Relaxed structures from a DFT study of these cases:
- an O vacancy with added 2 H near the interface of amorphous HfO2 on amorphous InGa3Zn2O8
- an O vacancy near the interface of amorphous HfO2 on amorphous InGa3Zn2O8

They can include metastable forms and reference structures, such as a clean host or a free molecule. Learned potentials proposed many of the starting structures, and made any amorphous part.

A periodic cell (Ga30Hf40In10O160Zn20), relaxed in r2SCAN:
260
Lattice="11 0 0 0 11 0 0 0 25.96" pbc="T T T"
Ga 0.858 4.895 0.136
O 0.629 1.425 0.483
Ga 1.81 9.398 0.563
O 4.376 10.956 0.655
O 4.518 5.746 0.752
Zn 4.841 1.858 0.946
O 10.278 5.866 0.93
O 0.464 8.15 0.855
O 3.427 8.46 0.908
In 9.733 2.446 1.087
O 7.72 9.958 1.299
O 1.831 5.607 1.607
Zn 7.319 0.84 1.735
O 7.208 5.85 1.698
Zn 7.109 7.968 1.757
In 9.804 9.811 1.835
Zn 5.717 4.57 2.007
O 1.054 10.402 1.96
O 3.213 1.991 2.11
O 6.229 2.627 2.143
Ga 4.549 9.784 2.106
Ga 1.438 1.323 2.196
Zn 2.678 3.868 2.293
Ga 0.484 6.821 2.263
In 3.471 6.811 2.436
O 9.047 7.783 2.359
O 9.361 0.868 2.488
O 0.801 3.149 2.549
O 8.901 3.703 2.542
Ga 8.918 5.585 2.544
O 5.295 8.1 2.813
O 5.816 0.071 3.016
O 1.692 7.876 3.19
O 4.143 4.779 3.277
O 3.369 10.197 3.469
Zn 7.521 2.924 3.633
O 10.612 5.797 3.552
Zn 4.107 1.055 3.689
Ga 1.517 9.702 3.729
Ga 0.328 4.158 4.046
O 10.306 9.657 4.017
O 1.183 0.77 4.086
O 8.186 6.034 4.3
In 10.08 0.812 4.53
In 9.07 7.941 4.505
Ga 6.738 10.643 4.532
O 3.64 6.91 4.679
Ga 5.508 7.836 4.68
O 7.119 8.874 4.724
O 8.024 0.948 5.008
O 10.306 2.972 5.052
O 6.607 3.588 5.143
O 1.804 4.66 5.083
Ga 3.631 5.028 5.07
O 3.668 2.1 5.191
Ga 7.295 5.195 5.635
O 1.659 9.352 5.588
O 5.89 6.367 5.725
Ga 2.784 7.984 5.915
O 5.824 0.237 6.018
In 1.939 1.279 6.012
Zn 5.067 2.87 6.226
O 4.558 8.688 6.263
O 9.807 7.84 6.441
O 10.834 0.361 6.583
Zn 0.015 9.326 6.624
Ga 7.447 1.061 6.834
Ga 10.411 3.291 6.859
O 3.949 4.505 6.86
Zn 1.687 5.099 7.088
Ga 4.68 10.327 7.143
O 1.16 2.748 7.3
O 10.757 5.025 7.3
O 8.121 5.177 7.309
O 2.092 7.061 7.321
O 3.008 0.095 7.397
Zn 5.581 7.261 7.385
O 6.327 2.315 7.608
Ga 9.546 6.416 7.572
O 9.1 2.251 7.66
O 8.302 10.701 7.834
Ga 9.944 0.5 8.291
O 7.189 7.687 8.334
O 0.289 9.814 8.638
O 5.746 10.409 8.629
In 7.687 3.59 8.733
O 4.507 6.603 8.829
Ga 4.196 4.599 8.867
Ga 7.384 9.407 8.938
Ga 2.106 10.351 8.859
Zn 1.73 2.617 9.076
Ga 2.712 7.19 9.096
Zn 5.488 1.435 9.234
O 3.797 2.748 9.152
O 3.415 9.095 9.184
O 10.033 6.975 9.271
O 2.428 5.282 9.461
O 5.997 4.604 9.595
O 1.881 0.718 10.04
Ga 10.688 8.639 10.046
O 9.926 0.936 10.115
O 7.16 2.007 10.137
In 6.293 6.667 10.118
O 8.868 9.339 10.245
O 1.43 7.799 10.315
O 8.825 4.178 10.492
Ga 4.619 9.758 10.527
O 6.249 8.85 10.635
O 1.027 3.182 10.74
Ga 9.46 5.919 10.695
O 4.79 0.545 10.826
Ga 8.312 0.883 11.051
In 3.344 1.948 11.171
Zn 0.445 0.388 11.341
Ga 1.775 4.847 11.29
O 8.032 6.855 11.297
Zn 7.242 3.447 11.623
O 10.96 5.494 11.647
O 3.455 4 11.66
O 4.985 6.66 11.781
Ga 7.828 8.795 11.772
O 0.31 9.461 11.812
In 10.282 3.174 12.052
Ga 1.903 8.28 12.093
O 3.628 9.171 12.069
O 7.62 10.682 12.262
O 8.409 2.08 12.514
Ga 4.662 5.04 12.47
O 2.11 6.493 12.732
O 0.158 1.435 12.91
O 2.986 1.091 13.018
O 6.133 4.082 12.962
Zn 5.494 7.911 13.124
O 1.26 3.969 13.299
O 10.199 7.581 13.521
O 7.316 8.287 13.454
O 9.656 4.352 13.728
Zn 10.47 9.49 13.718
Zn 3.333 10.268 13.656
Hf 0.137 5.778 13.768
Hf 1.7 2.216 14.025
Hf 7.499 0.75 14.097
O 2.047 8.626 14.143
O 4.251 5.312 14.307
Zn 8.572 7.29 14.544
O 5.848 2.029 14.73
Hf 3.113 6.955 14.71
O 8.928 10.562 14.75
O 4.827 8.058 14.905
Hf 5.589 3.989 15.04
O 0.43 10.528 15.039
O 8.652 2.099 15.262
O 1.565 5.755 15.271
O 6.101 10.615 15.259
O 3.255 2.672 15.472
O 7.249 5.018 15.517
O 3.262 10.659 15.542
O 10.018 5.934 15.65
Hf 9.084 4.093 15.731
O 0.703 1.972 15.757
Hf 10.051 0.764 16.009
Hf 4.653 1.004 16.084
O 7.846 7.734 16.249
Hf 1.58 9.416 16.196
Hf 6.139 8.866 16.409
O 2.702 7.644 16.634
O 10.987 8.063 16.748
O 10.967 4.015 16.96
Hf 0.626 6.137 17.026
O 5.414 3.975 17.051
Hf 1.907 2.966 17.151
O 5.432 7.181 17.512
O 10.14 10.35 17.49
O 5.987 1.216 17.6
O 8.443 4.276 17.665
Hf 9.14 8.464 17.733
O 9.595 1.801 17.824
Hf 6.846 5.649 17.752
O 7.503 9.701 17.842
O 3.532 1.833 17.861
O 4.959 9.713 17.922
O 2.191 10.063 17.938
O 2.161 4.828 17.977
Hf 3.679 8.085 18.444
O 1.105 1.799 18.604
O 8.227 6.833 18.711
Hf 5.312 2.849 18.791
Hf 10.064 3.616 18.837
O 10.749 5.731 18.874
O 1.666 7.53 19.037
Hf 10.084 0.413 19.216
Hf 6.423 10.926 19.177
Hf 2.695 0.493 19.32
O 6.096 4.787 19.403
O 10.122 8.416 19.54
O 3.842 6.434 19.645
O 6.947 2.107 19.783
Hf 1.781 5.624 19.899
O 4.655 0.943 19.988
O 3.3 9.427 20.114
O 8.367 10.79 20.083
O 8.877 4.505 20.235
O 0.778 10.784 20.18
O 0.732 3.903 20.327
O 9.869 2.075 20.431
O 4.19 3.442 20.404
Hf 9.456 6.478 20.428
Hf 0.953 8.771 20.514
O 6.143 9.737 20.9
Hf 4.757 5.324 21.138
O 2.379 1.583 21.158
Hf 7.64 3.26 21.263
O 0.398 6.777 21.273
O 8.066 7.676 21.328
Hf 0.573 2.286 21.507
O 2.669 5.598 21.725
Hf 8.085 9.627 21.779
Hf 4.386 9.053 21.863
O 10.253 9.46 21.924
Hf 4.236 2.008 21.972
O 6.647 4.904 21.965
O 5.286 7.175 22.009
O 2.285 8.445 22.144
O 6.247 2.15 22.495
O 9.125 5.696 22.485
O 4.262 10.971 22.532
O 8.741 2.776 22.91
O 4.246 3.966 22.875
Hf 7.227 6.677 22.938
Hf 1.645 6.769 23.049
O 0.532 3.45 23.139
O 0.419 0.937 23.257
O 7.126 8.733 23.447
O 8.644 10.765 23.464
Hf 10.633 10.158 23.716
Hf 9.702 4.336 23.819
O 3.196 1.738 24.043
O 0.372 8.237 23.986
O 4.237 8.926 24.03
Hf 7.136 2.209 24.383
O 3.1 6.334 24.404
O 0.3 5.806 24.476
O 5.784 5.951 24.471
Hf 3.955 10.876 24.56
O 6.098 0.332 24.682
Hf 1.294 2.146 24.694
Hf 4.153 4.468 24.748
O 8.437 6.715 24.736
O 8.049 3.975 24.988
O 1.938 10.405 25.009
Hf 7.487 9.933 25.12
O 5.459 3.021 25.393
Hf 10.191 7.382 25.375
Hf 4.62 7.454 25.351
O 10.684 3.512 25.528
O 2.347 3.819 25.537
O 9.587 9.437 25.471
Zn 7.247 5.517 25.786
O 8.223 1.33 25.902
O 6.276 8.386 25.952
